Relaxed surfaces of WCuCsS4 (I-4)

Miller indices refer to the conventional cell with roughly a = 8.2 Å, c = 5.4 Å. A slab's termination, or an adsorbate's site, needn't be the most stable one. Unless it was free, the lattice is the bulk crystal's, which may come from another functional.

A (100) slab (4 Cs, 4 Cu, 16 S and 4 W atoms), relaxed in r2SCAN+rVV10:
28
Lattice="5.399 0 0 0 8.0762 0 0 0 31.6786" pbc="T T F"
S 4.116 7.32 7.985
S 1.284 1.674 8.752
W 0.008 0.062 9.569
Cu 2.708 0.069 9.593
Cs 4.011 4.106 9.703
S 1.289 6.531 10.406
S 4.139 0.874 11.198
S 1.423 3.232 12.182
S 3.982 5.654 12.94
Cs 1.323 0.013 13.728
Cu 0.003 4.058 13.786
W 2.703 4.058 13.785
S 3.98 2.462 14.627
S 1.424 4.888 15.385
S 4.123 7.226 16.294
S 1.281 1.577 17.052
W 0.003 8.056 17.893
Cu 2.703 8.057 17.892
Cs 4.022 4.025 17.951
S 1.283 6.46 18.738
S 4.122 0.806 19.497
S 1.44 3.164 20.481
S 3.988 5.583 21.273
Cs 1.311 8.009 21.976
Cu 0.009 3.969 22.086
W 2.708 3.976 22.11
S 3.984 2.364 22.926
S 1.417 4.794 23.694

A (130) slab (10 Cs, 10 Cu, 40 S and 10 W atoms), relaxed in r2SCAN+rVV10 with the first 24 atoms held:
70
Lattice="10.7979 0 0 2.6995 12.7696 0 0 0 29.2004" pbc="T T F"
S 1.259 1.302 13.29
S 6.658 1.302 13.29
S 1.441 6.352 13.298
S 6.84 6.352 13.298
Cs 4.049 8.939 13.323
Cs 9.448 8.939 13.323
S 6.84 11.525 13.349
S 12.239 11.525 13.349
S 3.958 3.805 13.356
S 9.357 3.805 13.356
W 2.699 5.108 14.6
Cu 5.399 5.108 14.6
W 8.098 5.108 14.6
Cu 10.798 5.108 14.6
S 3.958 6.41 15.844
S 9.357 6.41 15.844
Cs 4.049 1.277 15.877
Cs 9.448 1.277 15.877
S 1.441 3.864 15.903
S 6.84 3.864 15.903
S 6.658 8.913 15.91
S 12.057 8.913 15.91
S 4.14 11.46 15.852
S 9.539 11.46 15.852
S 6.654 6.336 8.102
S 4.027 8.839 8.071
S 9.54 8.813 8.079
S 12.067 6.239 8.161
Cs 12.161 11.275 8.321
W 5.369 7.631 9.342
W 10.769 7.536 9.385
Cu 2.669 7.558 9.41
Cu 8.069 7.62 9.373
S 6.64 8.946 10.581
S 4.109 1.241 10.714
S 9.504 1.238 10.695
S 9.452 6.312 10.68
S 4.137 6.36 10.697
S 12.034 8.822 10.688
Cs 1.397 3.858 10.788
Cs 6.737 3.878 10.762
S 3.986 11.478 10.795
S 9.394 11.478 10.781
W 5.398 -0.001 12.014
W 10.796 0.004 12.025
Cu 2.701 0.003 12.055
Cu 10.798 12.766 12.055
Cu 2.699 10.221 17.146
Cu 8.1 10.211 17.145
W 5.398 10.211 17.176
W 10.796 10.217 17.186
Cs 6.767 6.333 18.449
Cs 1.364 6.363 18.401
S 6.686 11.507 18.405
S 12.093 11.508 18.42
S 1.24 1.393 18.513
S 4.14 3.863 18.508
S 9.45 3.895 18.514
S 4.104 8.979 18.507
S 9.509 8.973 18.485
S 6.636 1.269 18.62
Cu 8.069 2.59 19.827
Cu 2.67 2.663 19.79
W 10.77 2.677 19.813
W 5.369 2.587 19.86
Cs 4.065 11.71 20.881
S 1.266 3.98 21.035
S 4.025 1.381 21.131
S 9.543 1.4 21.121
S 6.659 3.876 21.101

A (110) slab (6 Cs, 6 Cu, 24 S and 6 W atoms), relaxed in r2SCAN+rVV10 with the first 20 atoms held:
42
Lattice="6.3166 0 0 1.702 9.7622 0 0 0 33.5122" pbc="T T F"
S 5.299 0.911 12.767
S 2.992 5.793 12.767
Cs 2.005 2.441 13.901
Cs 6.014 7.322 13.901
S 5.104 3.805 15.035
S 2.797 8.686 15.035
S 4.145 0.567 16.226
S 1.837 5.448 16.226
Cu 0 0 16.756
W 5.163 2.441 16.756
Cu 4.009 4.881 16.756
W 2.856 7.322 16.756
S 0.941 2.038 17.286
S 4.95 6.919 17.286
S 4.145 3.352 18.477
S 1.838 8.233 18.477
Cs 3.158 0 19.611
Cs 0.851 4.881 19.611
S 6.258 1.365 20.746
S 3.951 6.246 20.746
Cs 4.852 9.726 8.425
S 6.255 1.36 9.3
S 3.888 6.285 9.291
S 3.01 2.969 10.478
S 6.998 7.862 10.515
Cu 5.172 2.436 11.042
W 3.994 4.88 10.997
W 8.015 9.746 11.044
Cu 2.835 7.305 11.057
S 6.099 4.478 11.509
S 3.79 9.317 11.618
S 7.054 7.884 21.912
S 2.981 2.991 21.98
W 0.044 0.011 22.488
Cu 5.144 2.421 22.471
W 3.991 4.873 22.495
Cu 2.9 7.335 22.457
S 6.09 4.441 23.021
S 3.85 9.344 23.012
S 5.327 0.919 24.21
S 2.982 5.854 24.224
Cs 6.042 7.324 25.083

A (110) slab (6 Cs, 6 Cu, 24 S and 6 W atoms), relaxed in r2SCAN+rVV10:
42
Lattice="5.399 0 0 0 11.4215 0 0 0 33.5122" pbc="T T F"
Cs 4.064 8.475 8.333
S 4.131 0.476 9.124
S 1.398 6.177 9.171
S 1.304 9.651 10.346
S 3.962 3.932 10.357
W 0.023 11.397 10.848
W 2.674 5.62 10.905
Cu 5.374 5.635 10.916
Cu 2.725 11.387 10.864
S 1.299 1.688 11.36
S 3.947 7.335 11.513
S 1.393 5.082 12.624
S 4.15 10.88 12.589
Cs 4.073 2.814 13.822
Cs 1.354 8.544 13.819
S 1.419 0.521 15.026
S 4.112 6.222 15.024
S 1.272 3.985 16.236
S 3.976 9.699 16.224
W 2.697 0 16.756
Cu 5.398 0 16.756
Cu 2.692 5.711 16.756
W 5.391 5.711 16.756
S 3.976 1.722 17.288
S 1.272 7.436 17.276
S 4.112 5.2 18.488
S 1.419 10.9 18.486
Cs 1.354 2.878 19.693
Cs 4.073 8.607 19.69
S 4.15 0.541 20.923
S 1.393 6.34 20.888
S 3.947 4.086 21.999
S 1.299 9.733 22.152
Cu 2.725 0.034 22.648
W 2.674 5.801 22.607
Cu 5.374 5.786 22.596
W 0.023 0.024 22.665
S 1.304 1.771 23.166
S 3.962 7.49 23.155
S 1.398 5.244 24.341
S 4.131 10.946 24.388
Cs 4.064 2.946 25.179

A (130) slab (10 Cs, 10 Cu, 40 S and 10 W atoms), relaxed in r2SCAN+rVV10 with the first 24 atoms held:
70
Lattice="5.399 0 0 0 25.5392 0 0 0 29.2004" pbc="T T F"
S 1.259 1.302 13.29
S 1.441 6.352 13.298
Cs 4.049 8.939 13.323
S 1.441 11.525 13.349
S 3.958 14.072 13.29
S 4.14 19.122 13.298
Cs 1.35 21.708 13.323
S 4.14 24.295 13.349
S 3.958 3.805 13.356
S 1.259 16.575 13.356
Cu 0 5.108 14.6
W 2.699 5.108 14.6
W 0 17.877 14.6
Cu 2.699 17.877 14.6
S 3.958 6.41 15.844
S 1.259 19.18 15.844
Cs 4.049 1.277 15.877
S 1.441 3.864 15.903
S 1.259 8.913 15.91
S 4.14 11.46 15.852
Cs 1.35 14.047 15.877
S 4.14 16.633 15.903
S 3.958 21.683 15.91
S 1.441 24.229 15.852
S 1.273 6.337 8.146
S 4.086 8.866 8.149
S 3.955 19.071 8.097
S 1.391 21.632 8.075
Cs 4.056 24.078 8.381
Cu 2.678 7.616 9.437
W 5.379 7.625 9.4
W 2.664 20.332 9.352
Cu 5.363 20.352 9.371
S 1.381 19.071 10.633
S 4.106 1.249 10.71
S 4.113 6.348 10.731
S 1.248 8.922 10.67
S 1.409 14.004 10.701
S 3.933 21.589 10.67
Cs 1.379 4.004 10.758
S 3.99 11.486 10.787
Cs 4.079 16.498 10.759
S 1.289 24.244 10.781
W 5.397 0.01 12.031
Cu 0 12.765 12.048
W 2.7 12.764 12.009
Cu 2.701 0.004 12.061
Cu 2.701 10.211 17.139
W 5.397 10.205 17.169
Cu 0 22.989 17.152
W 2.7 22.991 17.191
Cs 1.379 6.212 18.442
S 1.289 11.511 18.42
Cs 4.079 19.257 18.442
S 3.99 24.269 18.413
S 1.248 1.293 18.531
S 4.113 3.868 18.469
S 4.106 8.967 18.49
S 3.933 14.166 18.531
S 1.409 21.751 18.499
S 1.381 16.684 18.567
Cu 2.678 2.599 19.764
W 5.379 2.591 19.8
W 2.664 15.423 19.849
Cu 5.363 15.403 19.829
Cs 4.056 11.677 20.82
S 4.086 1.35 21.052
S 1.273 3.879 21.054
S 1.391 14.123 21.125
S 3.955 16.684 21.103

A (100) slab (6 Cs, 6 Cu, 24 S and 6 W atoms), relaxed in r2SCAN+rVV10 with the first 14 atoms held:
42
Lattice="5.399 0 0 0 8.0762 0 0 0 39.7548" pbc="T T F"
S 4.14 7.234 16.266
S 1.259 1.592 17.016
W 0 0 17.858
Cu 2.699 0 17.858
Cs 4.049 4.038 17.858
S 1.259 6.484 18.7
S 4.14 0.842 19.451
S 1.441 3.196 20.304
S 3.958 5.63 21.054
Cs 1.35 0 21.896
Cu 0 4.038 21.896
W 2.699 4.038 21.896
S 3.958 2.446 22.739
S 1.441 4.88 23.489
S 4.121 7.322 7.936
S 1.291 1.677 8.7
W 0.014 0.067 9.518
Cu 2.714 0.073 9.545
Cs 4.019 4.11 9.645
S 1.293 6.537 10.359
S 4.145 0.882 11.146
S 1.426 3.238 12.126
S 3.985 5.662 12.885
Cs 1.326 0.023 13.686
Cu 0.005 4.065 13.73
W 2.706 4.066 13.729
S 3.982 2.466 14.566
S 1.427 4.898 15.328
S 4.127 7.217 24.427
S 1.283 1.572 25.189
W 0.006 8.049 26.026
Cu 2.705 8.049 26.025
Cs 4.025 4.015 26.069
S 1.286 6.452 26.87
S 4.125 0.8 27.629
S 1.445 3.156 28.609
S 3.993 5.577 29.396
Cs 1.319 8.004 30.11
Cu 0.014 3.965 30.21
W 2.713 3.971 30.237
S 3.99 2.361 31.055
S 1.421 4.792 31.819
